Relaxed structures from a DFT study of the reaction CBr4(g) → CBr3* + Br* (dissociative adsorption; CBr3 goes to the As atom and Br to the Ga atom) at a threefold atom at the trench's edge and the dimer atom that it bears (bare Ga and bare As) on clean GaAs(001)-β2(2×4)

They can include metastable forms and reference structures, such as a clean host or a free molecule. Learned potentials proposed many of the starting structures, and made any amorphous part.

A slab (As56Br4CGa44H24), relaxed in r2SCAN+rVV10 with the first 56 atoms held:
129
Lattice="15.9741 0 0 0 15.9741 0 0 0 25" pbc="T T F"
H 0.833 0 6
H 3.16 0 6
H 7.154 0 6
H 8.82 0 6
H 11.147 0 6
H 15.141 0 6
H 3.16 3.994 6
H 4.827 3.994 6
H 7.154 3.994 6
H 11.147 3.994 6
H 12.814 3.994 6
H 15.141 3.994 6
H 0.833 7.987 6
H 3.16 7.987 6
H 7.154 7.987 6
H 8.82 7.987 6
H 11.147 7.987 6
H 15.141 7.987 6
H 3.16 11.981 6
H 4.827 11.981 6
H 7.154 11.981 6
H 11.147 11.981 6
H 12.814 11.981 6
H 15.141 11.981 6
As 1.997 0 6.994
As 5.99 0 6.994
As 9.984 0 6.994
As 13.977 0 6.994
As 1.997 3.994 6.994
As 5.99 3.994 6.994
As 9.984 3.994 6.994
As 13.977 3.994 6.994
As 1.997 7.987 6.994
As 5.99 7.987 6.994
As 9.984 7.987 6.994
As 13.977 7.987 6.994
As 1.997 11.981 6.994
As 5.99 11.981 6.994
As 9.984 11.981 6.994
As 13.977 11.981 6.994
Ga 1.997 1.997 8.406
Ga 5.99 1.997 8.406
Ga 9.984 1.997 8.406
Ga 13.977 1.997 8.406
Ga 1.997 5.99 8.406
Ga 5.99 5.99 8.406
Ga 9.984 5.99 8.406
Ga 13.977 5.99 8.406
Ga 1.997 9.984 8.406
Ga 5.99 9.984 8.406
Ga 9.984 9.984 8.406
Ga 13.977 9.984 8.406
Ga 1.997 13.977 8.406
Ga 5.99 13.977 8.406
Ga 9.984 13.977 8.406
Ga 13.977 13.977 8.406
As 4.014 2.01 9.809
As 11.968 1.96 9.761
As 0.05 2.065 9.754
As 8.007 2.086 9.812
As 8.006 5.91 9.813
As 4.015 5.98 9.81
As 11.97 9.946 9.764
As 4.013 9.998 9.805
As 0.046 10.066 9.756
As 8.006 10.053 9.811
As 8.005 13.897 9.809
As 4.014 13.97 9.809
As 12.045 6.001 9.909
As 15.958 5.962 9.89
As 15.957 13.934 9.893
As 12.044 13.974 9.903
Ga 8.056 0.004 11.074
Ga 8.067 7.979 11.097
Ga 4.082 0.003 11.157
Ga 12.318 0.066 11.23
Ga 15.799 0.092 11.157
Ga 4.075 7.992 11.152
Ga 15.778 8.099 11.162
Ga 0.015 3.929 11.316
Ga 12.14 3.897 11.265
Ga 4.11 3.994 11.288
Ga 12.318 8.066 11.255
Ga 12.195 11.873 11.274
Ga 4.098 11.984 11.284
Ga 8.048 11.974 11.348
Ga 8.065 4.002 11.367
Ga 15.916 11.908 11.35
As 10.145 0.005 12.432
As 1.944 8.006 12.44
As 1.954 0.011 12.451
As 6.088 0.004 12.47
As 6.078 7.996 12.466
As 10.145 7.982 12.46
As 14.058 3.228 12.68
As 14.082 0.707 12.808
As 2.102 3.992 12.769
As 6.063 3.995 12.849
As 10.082 3.999 12.814
As 14.078 8.728 12.821
As 14.032 11.266 12.812
As 2.087 11.98 12.758
As 6.055 11.982 12.84
As 10.08 11.967 12.778
Ga 2.678 1.848 13.827
Ga 9.478 1.849 13.834
Ga 2.635 6.154 13.811
Ga 2.668 9.842 13.818
Ga 9.454 9.836 13.834
Ga 2.671 14.126 13.805
Ga 9.468 14.116 13.804
Ga 9.567 6.151 13.938
Ga 6.08 1.795 14.11
Ga 6.026 6.198 14.092
Ga 6.057 9.789 14.106
Ga 6.075 14.178 14.1
Br 13.612 4.794 15.018
As 4.132 1.25 15.615
As 8.024 1.245 15.625
As 4.086 6.733 15.606
As 7.932 6.753 15.62
As 4.107 9.24 15.614
As 7.99 9.258 15.627
As 4.124 14.715 15.6
As 8.024 14.708 15.61
Br 11.105 6.391 16.285
C 13.071 5.997 16.558
Br 14.061 7.652 16.577
Br 13.252 5.069 18.242

A slab (As56Br4CGa44H24), relaxed in r2SCAN+rVV10 with the first 56 atoms held:
129
Lattice="15.9741 0 0 0 15.9741 0 0 0 25" pbc="T T F"
H 0.833 0 6
H 3.16 0 6
H 7.154 0 6
H 8.82 0 6
H 11.147 0 6
H 15.141 0 6
H 3.16 3.994 6
H 4.827 3.994 6
H 7.154 3.994 6
H 11.147 3.994 6
H 12.814 3.994 6
H 15.141 3.994 6
H 0.833 7.987 6
H 3.16 7.987 6
H 7.154 7.987 6
H 8.82 7.987 6
H 11.147 7.987 6
H 15.141 7.987 6
H 3.16 11.981 6
H 4.827 11.981 6
H 7.154 11.981 6
H 11.147 11.981 6
H 12.814 11.981 6
H 15.141 11.981 6
As 1.997 0 6.994
As 5.99 0 6.994
As 9.984 0 6.994
As 13.977 0 6.994
As 1.997 3.994 6.994
As 5.99 3.994 6.994
As 9.984 3.994 6.994
As 13.977 3.994 6.994
As 1.997 7.987 6.994
As 5.99 7.987 6.994
As 9.984 7.987 6.994
As 13.977 7.987 6.994
As 1.997 11.981 6.994
As 5.99 11.981 6.994
As 9.984 11.981 6.994
As 13.977 11.981 6.994
Ga 1.997 1.997 8.406
Ga 5.99 1.997 8.406
Ga 9.984 1.997 8.406
Ga 13.977 1.997 8.406
Ga 1.997 5.99 8.406
Ga 5.99 5.99 8.406
Ga 9.984 5.99 8.406
Ga 13.977 5.99 8.406
Ga 1.997 9.984 8.406
Ga 5.99 9.984 8.406
Ga 9.984 9.984 8.406
Ga 13.977 9.984 8.406
Ga 1.997 13.977 8.406
Ga 5.99 13.977 8.406
Ga 9.984 13.977 8.406
Ga 13.977 13.977 8.406
As 4.013 2.008 9.808
As 11.971 1.969 9.764
As 0.046 2.082 9.759
As 8.001 2.068 9.802
As 8.005 5.908 9.81
As 4.014 5.977 9.81
As 4.014 9.996 9.807
As 8.011 10.038 9.819
As 11.967 9.958 9.761
As 0.049 10.083 9.753
As 8.005 13.884 9.808
As 4.015 13.967 9.81
As 15.957 5.94 9.894
As 12.047 5.986 9.909
As 12.044 13.987 9.901
As 15.958 13.952 9.892
Ga 8.086 7.965 11.116
Ga 15.871 8.088 11.122
Ga 8.051 15.964 11.071
Ga 4.077 0.001 11.156
Ga 12.326 0.078 11.234
Ga 15.785 0.113 11.164
Ga 4.096 7.988 11.15
Ga 12.274 8.062 11.228
Ga 12.185 3.885 11.295
Ga 4.098 3.99 11.29
Ga 8.027 3.984 11.341
Ga 12.18 11.89 11.267
Ga 15.938 11.933 11.344
Ga 4.106 11.98 11.286
Ga 15.913 3.916 11.364
Ga 8.052 11.961 11.352
As 10.144 15.958 12.423
As 1.95 0.016 12.45
As 10.163 7.941 12.503
As 1.976 8 12.455
As 6.091 7.984 12.475
As 6.085 15.971 12.468
As 14.106 8.803 12.678
As 14.075 0.733 12.82
As 14.03 3.272 12.829
As 2.086 3.988 12.764
As 6.051 3.995 12.849
As 10.045 3.962 12.75
As 14.039 11.312 12.796
As 10.081 11.949 12.787
As 2.096 11.983 12.761
As 6.062 11.973 12.846
Ga 9.462 1.829 13.808
Ga 2.68 1.852 13.826
Ga 2.657 6.132 13.816
Ga 2.678 9.849 13.829
Ga 2.671 14.134 13.804
Ga 9.467 14.103 13.806
Ga 9.478 9.811 13.859
Ga 9.579 6.073 13.961
Ga 6.079 1.793 14.103
Ga 6.061 6.195 14.115
Ga 6.071 9.776 14.114
Ga 6.075 14.173 14.1
Br 13.318 7.614 15.08
As 4.135 1.248 15.613
As 8.026 1.241 15.616
As 4.098 6.728 15.609
As 7.968 6.714 15.637
As 4.118 9.237 15.62
As 8 9.227 15.638
As 4.125 14.714 15.6
As 8.023 14.704 15.61
Br 11.537 5.044 15.807
C 12.49 6.588 16.646
Br 11.216 7.695 17.584
Br 13.833 5.89 17.842

A slab (As56Br4CGa44H24), relaxed in r2SCAN+rVV10 with the first 56 atoms held:
129
Lattice="15.9741 0 0 0 15.9741 0 0 0 25" pbc="T T F"
H 0.833 0 6
H 3.16 0 6
H 7.154 0 6
H 8.82 0 6
H 11.147 0 6
H 15.141 0 6
H 3.16 3.994 6
H 4.827 3.994 6
H 7.154 3.994 6
H 11.147 3.994 6
H 12.814 3.994 6
H 15.141 3.994 6
H 0.833 7.987 6
H 3.16 7.987 6
H 7.154 7.987 6
H 8.82 7.987 6
H 11.147 7.987 6
H 15.141 7.987 6
H 3.16 11.981 6
H 4.827 11.981 6
H 7.154 11.981 6
H 11.147 11.981 6
H 12.814 11.981 6
H 15.141 11.981 6
As 1.997 0 6.994
As 5.99 0 6.994
As 9.984 0 6.994
As 13.977 0 6.994
As 1.997 3.994 6.994
As 5.99 3.994 6.994
As 9.984 3.994 6.994
As 13.977 3.994 6.994
As 1.997 7.987 6.994
As 5.99 7.987 6.994
As 9.984 7.987 6.994
As 13.977 7.987 6.994
As 1.997 11.981 6.994
As 5.99 11.981 6.994
As 9.984 11.981 6.994
As 13.977 11.981 6.994
Ga 1.997 1.997 8.406
Ga 5.99 1.997 8.406
Ga 9.984 1.997 8.406
Ga 13.977 1.997 8.406
Ga 1.997 5.99 8.406
Ga 5.99 5.99 8.406
Ga 9.984 5.99 8.406
Ga 13.977 5.99 8.406
Ga 1.997 9.984 8.406
Ga 5.99 9.984 8.406
Ga 9.984 9.984 8.406
Ga 13.977 9.984 8.406
Ga 1.997 13.977 8.406
Ga 5.99 13.977 8.406
Ga 9.984 13.977 8.406
Ga 13.977 13.977 8.406
As 4.014 2.009 9.809
As 11.969 1.96 9.761
As 0.05 2.065 9.753
As 8.007 2.087 9.813
As 8.006 5.911 9.812
As 4.015 5.981 9.811
As 11.969 9.945 9.764
As 4.013 9.998 9.805
As 0.047 10.066 9.756
As 8.006 10.054 9.81
As 8.005 13.897 9.809
As 4.014 13.97 9.809
As 12.045 6.001 9.909
As 15.958 5.961 9.89
As 15.957 13.933 9.893
As 12.045 13.974 9.903
Ga 8.056 0.004 11.074
Ga 8.067 7.98 11.097
Ga 4.082 0.003 11.156
Ga 12.319 0.066 11.23
Ga 15.799 0.092 11.157
Ga 4.075 7.992 11.153
Ga 15.778 8.098 11.16
Ga 0.013 3.927 11.317
Ga 12.143 3.896 11.265
Ga 4.11 3.994 11.288
Ga 12.318 8.065 11.254
Ga 12.195 11.873 11.275
Ga 4.098 11.983 11.284
Ga 8.048 11.974 11.348
Ga 8.066 4.003 11.368
Ga 15.916 11.908 11.351
As 10.145 0.005 12.432
As 1.944 8.005 12.439
As 1.955 0.011 12.451
As 6.088 0.005 12.469
As 6.078 7.997 12.467
As 10.145 7.983 12.459
As 14.058 3.228 12.684
As 14.083 0.707 12.808
As 2.101 3.992 12.768
As 6.064 3.996 12.849
As 10.084 3.999 12.814
As 14.079 8.725 12.82
As 14.033 11.263 12.811
As 2.087 11.98 12.758
As 6.055 11.983 12.84
As 10.079 11.968 12.778
Ga 2.679 1.848 13.827
Ga 9.477 1.849 13.834
Ga 2.636 6.154 13.81
Ga 2.665 9.841 13.82
Ga 9.454 9.836 13.834
Ga 2.671 14.125 13.805
Ga 9.467 14.116 13.805
Ga 9.567 6.151 13.938
Ga 6.079 1.796 14.11
Ga 6.027 6.199 14.092
Ga 6.057 9.79 14.107
Ga 6.075 14.178 14.1
Br 13.615 4.813 15.027
As 4.132 1.25 15.615
As 8.024 1.245 15.625
As 4.086 6.733 15.605
As 7.933 6.754 15.621
As 4.107 9.241 15.614
As 7.99 9.259 15.628
As 4.124 14.715 15.6
As 8.024 14.709 15.61
Br 11.106 6.409 16.284
C 13.073 6.018 16.56
Br 14.063 7.672 16.576
Br 13.253 5.092 18.244

A slab (As56Br4CGa44H24), relaxed in r2SCAN+rVV10 with the first 56 atoms held:
129
Lattice="15.9741 0 0 0 15.9741 0 0 0 25" pbc="T T F"
H 0.833 0 6
H 3.16 0 6
H 7.154 0 6
H 8.82 0 6
H 11.147 0 6
H 15.141 0 6
H 3.16 3.994 6
H 4.827 3.994 6
H 7.154 3.994 6
H 11.147 3.994 6
H 12.814 3.994 6
H 15.141 3.994 6
H 0.833 7.987 6
H 3.16 7.987 6
H 7.154 7.987 6
H 8.82 7.987 6
H 11.147 7.987 6
H 15.141 7.987 6
H 3.16 11.981 6
H 4.827 11.981 6
H 7.154 11.981 6
H 11.147 11.981 6
H 12.814 11.981 6
H 15.141 11.981 6
As 1.997 0 6.994
As 5.99 0 6.994
As 9.984 0 6.994
As 13.977 0 6.994
As 1.997 3.994 6.994
As 5.99 3.994 6.994
As 9.984 3.994 6.994
As 13.977 3.994 6.994
As 1.997 7.987 6.994
As 5.99 7.987 6.994
As 9.984 7.987 6.994
As 13.977 7.987 6.994
As 1.997 11.981 6.994
As 5.99 11.981 6.994
As 9.984 11.981 6.994
As 13.977 11.981 6.994
Ga 1.997 1.997 8.406
Ga 5.99 1.997 8.406
Ga 9.984 1.997 8.406
Ga 13.977 1.997 8.406
Ga 1.997 5.99 8.406
Ga 5.99 5.99 8.406
Ga 9.984 5.99 8.406
Ga 13.977 5.99 8.406
Ga 1.997 9.984 8.406
Ga 5.99 9.984 8.406
Ga 9.984 9.984 8.406
Ga 13.977 9.984 8.406
Ga 1.997 13.977 8.406
Ga 5.99 13.977 8.406
Ga 9.984 13.977 8.406
Ga 13.977 13.977 8.406
As 4.014 2.004 9.809
As 11.973 1.967 9.761
As 0.046 2.075 9.757
As 8.002 2.082 9.808
As 8.001 5.904 9.803
As 4.016 5.978 9.813
As 11.974 9.948 9.758
As 4.015 9.995 9.809
As 0.047 10.068 9.755
As 8.002 10.052 9.809
As 8.004 13.896 9.809
As 4.015 13.967 9.812
As 12.048 5.991 9.917
As 15.955 5.953 9.898
As 15.959 13.941 9.894
As 12.046 13.982 9.9
Ga 8.057 0.004 11.075
Ga 8.067 7.969 11.078
Ga 4.078 -0.001 11.162
Ga 12.334 0.074 11.227
Ga 15.783 0.104 11.159
Ga 4.073 7.988 11.156
Ga 15.761 8.099 11.153
Ga 12.183 3.879 11.298
Ga 15.895 3.917 11.345
Ga 4.092 3.987 11.286
Ga 12.313 8.072 11.251
Ga 12.216 11.881 11.254
Ga 15.918 11.914 11.345
Ga 4.097 11.98 11.288
Ga 8.053 11.972 11.345
Ga 8.062 4 11.353
As 10.151 -0.001 12.423
As 1.932 8.014 12.434
As 10.131 7.976 12.417
As 1.949 0.014 12.453
As 6.089 0.001 12.471
As 6.09 7.99 12.473
As 2.073 3.978 12.747
As 14.079 0.724 12.814
As 14.032 3.262 12.827
As 6.063 3.971 12.839
As 10.069 3.97 12.755
As 14.074 8.737 12.825
As 14.038 11.274 12.806
As 2.089 11.981 12.765
As 6.061 11.983 12.843
As 10.098 11.985 12.759
Ga 9.499 1.847 13.82
Ga 2.68 1.852 13.826
Ga 2.621 6.138 13.763
Ga 2.671 9.84 13.819
Ga 9.526 9.851 13.791
Ga 2.672 14.133 13.806
Ga 9.475 14.119 13.799
Ga 10.105 6.109 13.994
Ga 6.077 1.783 14.122
Ga 5.938 6.155 14.062
Ga 6.055 9.792 14.104
Ga 6.075 14.179 14.106
Br 12.125 6.133 15.144
As 8.063 6.891 15.245
As 8.037 1.22 15.604
As 4.131 1.252 15.622
As 4.058 6.708 15.586
As 4.121 9.221 15.612
As 8.048 9.34 15.606
As 4.125 14.717 15.605
As 8.033 14.685 15.613
Br 8.049 4.242 16.92
C 8.118 6.206 17.125
Br 9.747 6.727 18.029
Br 6.588 6.827 18.153

A slab (As56Br4CGa44H24), relaxed in r2SCAN+rVV10 with the first 56 atoms held:
129
Lattice="15.9741 0 0 0 15.9741 0 0 0 27.5" pbc="T T F"
H 0.833 0 6
H 3.16 0 6
H 7.154 0 6
H 8.82 0 6
H 11.147 0 6
H 15.141 0 6
H 3.16 3.994 6
H 4.827 3.994 6
H 7.154 3.994 6
H 11.147 3.994 6
H 12.814 3.994 6
H 15.141 3.994 6
H 0.833 7.987 6
H 3.16 7.987 6
H 7.154 7.987 6
H 8.82 7.987 6
H 11.147 7.987 6
H 15.141 7.987 6
H 3.16 11.981 6
H 4.827 11.981 6
H 7.154 11.981 6
H 11.147 11.981 6
H 12.814 11.981 6
H 15.141 11.981 6
As 1.997 0 6.994
As 5.99 0 6.994
As 9.984 0 6.994
As 13.977 0 6.994
As 1.997 3.994 6.994
As 5.99 3.994 6.994
As 9.984 3.994 6.994
As 13.977 3.994 6.994
As 1.997 7.987 6.994
As 5.99 7.987 6.994
As 9.984 7.987 6.994
As 13.977 7.987 6.994
As 1.997 11.981 6.994
As 5.99 11.981 6.994
As 9.984 11.981 6.994
As 13.977 11.981 6.994
Ga 1.997 1.997 8.406
Ga 5.99 1.997 8.406
Ga 9.984 1.997 8.406
Ga 13.977 1.997 8.406
Ga 1.997 5.99 8.406
Ga 5.99 5.99 8.406
Ga 9.984 5.99 8.406
Ga 13.977 5.99 8.406
Ga 1.997 9.984 8.406
Ga 5.99 9.984 8.406
Ga 9.984 9.984 8.406
Ga 13.977 9.984 8.406
Ga 1.997 13.977 8.406
Ga 5.99 13.977 8.406
Ga 9.984 13.977 8.406
Ga 13.977 13.977 8.406
As 4.014 2.01 9.809
As 11.968 1.96 9.761
As 0.05 2.066 9.753
As 8.007 2.086 9.812
As 8.006 5.91 9.812
As 4.015 5.98 9.81
As 11.969 9.946 9.764
As 4.012 9.998 9.805
As 0.046 10.066 9.756
As 8.006 10.054 9.811
As 8.005 13.897 9.809
As 4.014 13.97 9.809
As 12.045 6.001 9.909
As 15.958 5.962 9.891
As 15.957 13.934 9.893
As 12.044 13.974 9.903
Ga 8.056 0.004 11.074
Ga 8.067 7.979 11.097
Ga 4.081 0.003 11.156
Ga 12.318 0.066 11.231
Ga 15.799 0.092 11.157
Ga 4.075 7.992 11.152
Ga 15.778 8.099 11.162
Ga 0.015 3.929 11.317
Ga 12.14 3.896 11.265
Ga 4.11 3.994 11.288
Ga 12.317 8.066 11.255
Ga 12.195 11.873 11.274
Ga 4.098 11.983 11.284
Ga 8.048 11.974 11.348
Ga 8.065 4.002 11.367
Ga 15.916 11.908 11.35
As 10.145 0.005 12.432
As 1.944 8.006 12.44
As 1.954 0.011 12.451
As 6.088 0.004 12.469
As 6.078 7.996 12.466
As 10.145 7.982 12.46
As 14.058 3.229 12.681
As 14.082 0.707 12.808
As 2.101 3.992 12.769
As 6.063 3.995 12.85
As 10.082 3.999 12.814
As 14.078 8.727 12.821
As 14.032 11.266 12.812
As 2.087 11.98 12.758
As 6.055 11.982 12.84
As 10.079 11.967 12.778
Ga 2.678 1.848 13.827
Ga 9.478 1.849 13.834
Ga 2.635 6.154 13.812
Ga 2.668 9.842 13.818
Ga 9.455 9.835 13.834
Ga 2.671 14.126 13.805
Ga 9.468 14.116 13.804
Ga 9.567 6.15 13.938
Ga 6.079 1.795 14.11
Ga 6.026 6.198 14.092
Ga 6.057 9.789 14.106
Ga 6.075 14.178 14.1
Br 13.613 4.797 15.02
As 4.132 1.25 15.615
As 8.024 1.245 15.625
As 4.086 6.733 15.606
As 7.933 6.753 15.619
As 4.107 9.24 15.614
As 7.99 9.258 15.627
As 4.124 14.715 15.6
As 8.024 14.708 15.61
Br 11.109 6.393 16.287
C 13.074 6.001 16.559
Br 14.066 7.654 16.577
Br 13.257 5.071 18.242

A slab (As56Br4CGa44H24), relaxed in r2SCAN+rVV10 with the first 56 atoms held:
129
Lattice="15.9741 0 0 0 15.9741 0 0 0 27.5" pbc="T T F"
H 0.833 0 6
H 3.16 0 6
H 7.154 0 6
H 8.82 0 6
H 11.147 0 6
H 15.141 0 6
H 3.16 3.994 6
H 4.827 3.994 6
H 7.154 3.994 6
H 11.147 3.994 6
H 12.814 3.994 6
H 15.141 3.994 6
H 0.833 7.987 6
H 3.16 7.987 6
H 7.154 7.987 6
H 8.82 7.987 6
H 11.147 7.987 6
H 15.141 7.987 6
H 3.16 11.981 6
H 4.827 11.981 6
H 7.154 11.981 6
H 11.147 11.981 6
H 12.814 11.981 6
H 15.141 11.981 6
As 1.997 0 6.994
As 5.99 0 6.994
As 9.984 0 6.994
As 13.977 0 6.994
As 1.997 3.994 6.994
As 5.99 3.994 6.994
As 9.984 3.994 6.994
As 13.977 3.994 6.994
As 1.997 7.987 6.994
As 5.99 7.987 6.994
As 9.984 7.987 6.994
As 13.977 7.987 6.994
As 1.997 11.981 6.994
As 5.99 11.981 6.994
As 9.984 11.981 6.994
As 13.977 11.981 6.994
Ga 1.997 1.997 8.406
Ga 5.99 1.997 8.406
Ga 9.984 1.997 8.406
Ga 13.977 1.997 8.406
Ga 1.997 5.99 8.406
Ga 5.99 5.99 8.406
Ga 9.984 5.99 8.406
Ga 13.977 5.99 8.406
Ga 1.997 9.984 8.406
Ga 5.99 9.984 8.406
Ga 9.984 9.984 8.406
Ga 13.977 9.984 8.406
Ga 1.997 13.977 8.406
Ga 5.99 13.977 8.406
Ga 9.984 13.977 8.406
Ga 13.977 13.977 8.406
As 4.013 2.008 9.808
As 11.971 1.969 9.764
As 0.046 2.082 9.759
As 8.001 2.068 9.802
As 8.005 5.908 9.811
As 4.014 5.977 9.81
As 4.014 9.996 9.807
As 8.011 10.038 9.819
As 11.967 9.958 9.761
As 0.05 10.083 9.753
As 8.005 13.883 9.808
As 4.015 13.967 9.81
As 15.957 5.939 9.894
As 12.047 5.986 9.909
As 12.044 13.987 9.901
As 15.958 13.952 9.892
Ga 8.086 7.964 11.117
Ga 15.873 8.087 11.121
Ga 8.051 15.964 11.071
Ga 4.077 0.001 11.156
Ga 12.326 0.078 11.234
Ga 15.785 0.113 11.164
Ga 4.097 7.988 11.151
Ga 12.273 8.062 11.228
Ga 12.185 3.885 11.296
Ga 4.098 3.99 11.291
Ga 8.027 3.984 11.341
Ga 12.18 11.89 11.268
Ga 15.938 11.933 11.344
Ga 4.107 11.98 11.286
Ga 15.913 3.916 11.364
Ga 8.052 11.961 11.352
As 10.143 15.958 12.423
As 1.95 0.016 12.45
As 10.163 7.941 12.504
As 1.976 8.001 12.455
As 6.091 7.984 12.475
As 6.085 15.971 12.468
As 14.106 8.804 12.676
As 14.075 0.733 12.82
As 14.03 3.272 12.829
As 2.085 3.988 12.764
As 6.051 3.995 12.849
As 10.045 3.962 12.75
As 14.039 11.312 12.796
As 10.081 11.949 12.787
As 2.096 11.983 12.761
As 6.062 11.973 12.846
Ga 9.462 1.829 13.808
Ga 2.68 1.852 13.826
Ga 2.655 6.132 13.817
Ga 2.678 9.849 13.829
Ga 2.671 14.134 13.804
Ga 9.467 14.103 13.806
Ga 9.478 9.811 13.86
Ga 9.581 6.072 13.964
Ga 6.079 1.793 14.103
Ga 6.06 6.195 14.116
Ga 6.071 9.776 14.114
Ga 6.075 14.173 14.099
Br 13.325 7.617 15.074
As 4.135 1.248 15.613
As 8.026 1.241 15.616
As 4.097 6.728 15.61
As 7.968 6.714 15.637
As 4.118 9.237 15.62
As 7.999 9.227 15.638
As 4.125 14.714 15.6
As 8.023 14.704 15.61
Br 11.539 5.048 15.799
C 12.493 6.591 16.642
Br 11.219 7.7 17.577
Br 13.832 5.889 17.839

A slab (As56Br4CGa44H24), relaxed in r2SCAN+rVV10 with the first 56 atoms held:
129
Lattice="15.9741 0 0 0 15.9741 0 0 0 27.5" pbc="T T F"
H 0.833 0 6
H 3.16 0 6
H 7.154 0 6
H 8.82 0 6
H 11.147 0 6
H 15.141 0 6
H 3.16 3.994 6
H 4.827 3.994 6
H 7.154 3.994 6
H 11.147 3.994 6
H 12.814 3.994 6
H 15.141 3.994 6
H 0.833 7.987 6
H 3.16 7.987 6
H 7.154 7.987 6
H 8.82 7.987 6
H 11.147 7.987 6
H 15.141 7.987 6
H 3.16 11.981 6
H 4.827 11.981 6
H 7.154 11.981 6
H 11.147 11.981 6
H 12.814 11.981 6
H 15.141 11.981 6
As 1.997 0 6.994
As 5.99 0 6.994
As 9.984 0 6.994
As 13.977 0 6.994
As 1.997 3.994 6.994
As 5.99 3.994 6.994
As 9.984 3.994 6.994
As 13.977 3.994 6.994
As 1.997 7.987 6.994
As 5.99 7.987 6.994
As 9.984 7.987 6.994
As 13.977 7.987 6.994
As 1.997 11.981 6.994
As 5.99 11.981 6.994
As 9.984 11.981 6.994
As 13.977 11.981 6.994
Ga 1.997 1.997 8.406
Ga 5.99 1.997 8.406
Ga 9.984 1.997 8.406
Ga 13.977 1.997 8.406
Ga 1.997 5.99 8.406
Ga 5.99 5.99 8.406
Ga 9.984 5.99 8.406
Ga 13.977 5.99 8.406
Ga 1.997 9.984 8.406
Ga 5.99 9.984 8.406
Ga 9.984 9.984 8.406
Ga 13.977 9.984 8.406
Ga 1.997 13.977 8.406
Ga 5.99 13.977 8.406
Ga 9.984 13.977 8.406
Ga 13.977 13.977 8.406
As 4.014 2.01 9.809
As 11.969 1.96 9.761
As 0.05 2.065 9.753
As 8.007 2.087 9.813
As 8.006 5.911 9.812
As 4.015 5.981 9.811
As 11.969 9.945 9.764
As 4.013 9.998 9.805
As 0.047 10.065 9.756
As 8.006 10.054 9.81
As 8.005 13.897 9.809
As 4.014 13.97 9.809
As 12.045 6.001 9.909
As 15.958 5.961 9.89
As 15.957 13.933 9.893
As 12.044 13.974 9.903
Ga 8.056 0.004 11.074
Ga 8.067 7.979 11.097
Ga 4.082 0.003 11.156
Ga 12.319 0.066 11.23
Ga 15.799 0.091 11.157
Ga 4.075 7.992 11.153
Ga 15.777 8.098 11.161
Ga 0.013 3.927 11.317
Ga 12.143 3.896 11.265
Ga 4.11 3.994 11.288
Ga 12.318 8.065 11.255
Ga 12.195 11.873 11.274
Ga 4.098 11.983 11.284
Ga 8.048 11.974 11.348
Ga 8.066 4.003 11.368
Ga 15.916 11.908 11.35
As 10.145 0.005 12.432
As 1.944 8.005 12.439
As 1.955 0.011 12.451
As 6.088 0.005 12.469
As 6.078 7.997 12.467
As 10.145 7.983 12.46
As 14.058 3.228 12.683
As 14.083 0.707 12.808
As 2.101 3.992 12.768
As 6.064 3.996 12.849
As 10.084 3.999 12.814
As 14.079 8.726 12.82
As 14.033 11.263 12.811
As 2.087 11.98 12.758
As 6.055 11.983 12.84
As 10.079 11.967 12.778
Ga 2.679 1.848 13.827
Ga 9.477 1.849 13.833
Ga 2.636 6.154 13.811
Ga 2.666 9.841 13.819
Ga 9.454 9.836 13.834
Ga 2.671 14.125 13.805
Ga 9.468 14.116 13.805
Ga 9.567 6.151 13.939
Ga 6.079 1.796 14.11
Ga 6.027 6.199 14.093
Ga 6.057 9.79 14.107
Ga 6.075 14.178 14.1
Br 13.614 4.809 15.025
As 4.132 1.25 15.615
As 8.024 1.245 15.625
As 4.086 6.733 15.606
As 7.932 6.754 15.621
As 4.107 9.241 15.614
As 7.99 9.259 15.628
As 4.124 14.716 15.6
As 8.024 14.709 15.61
Br 11.108 6.408 16.284
C 13.075 6.013 16.559
Br 14.067 7.667 16.578
Br 13.253 5.086 18.243
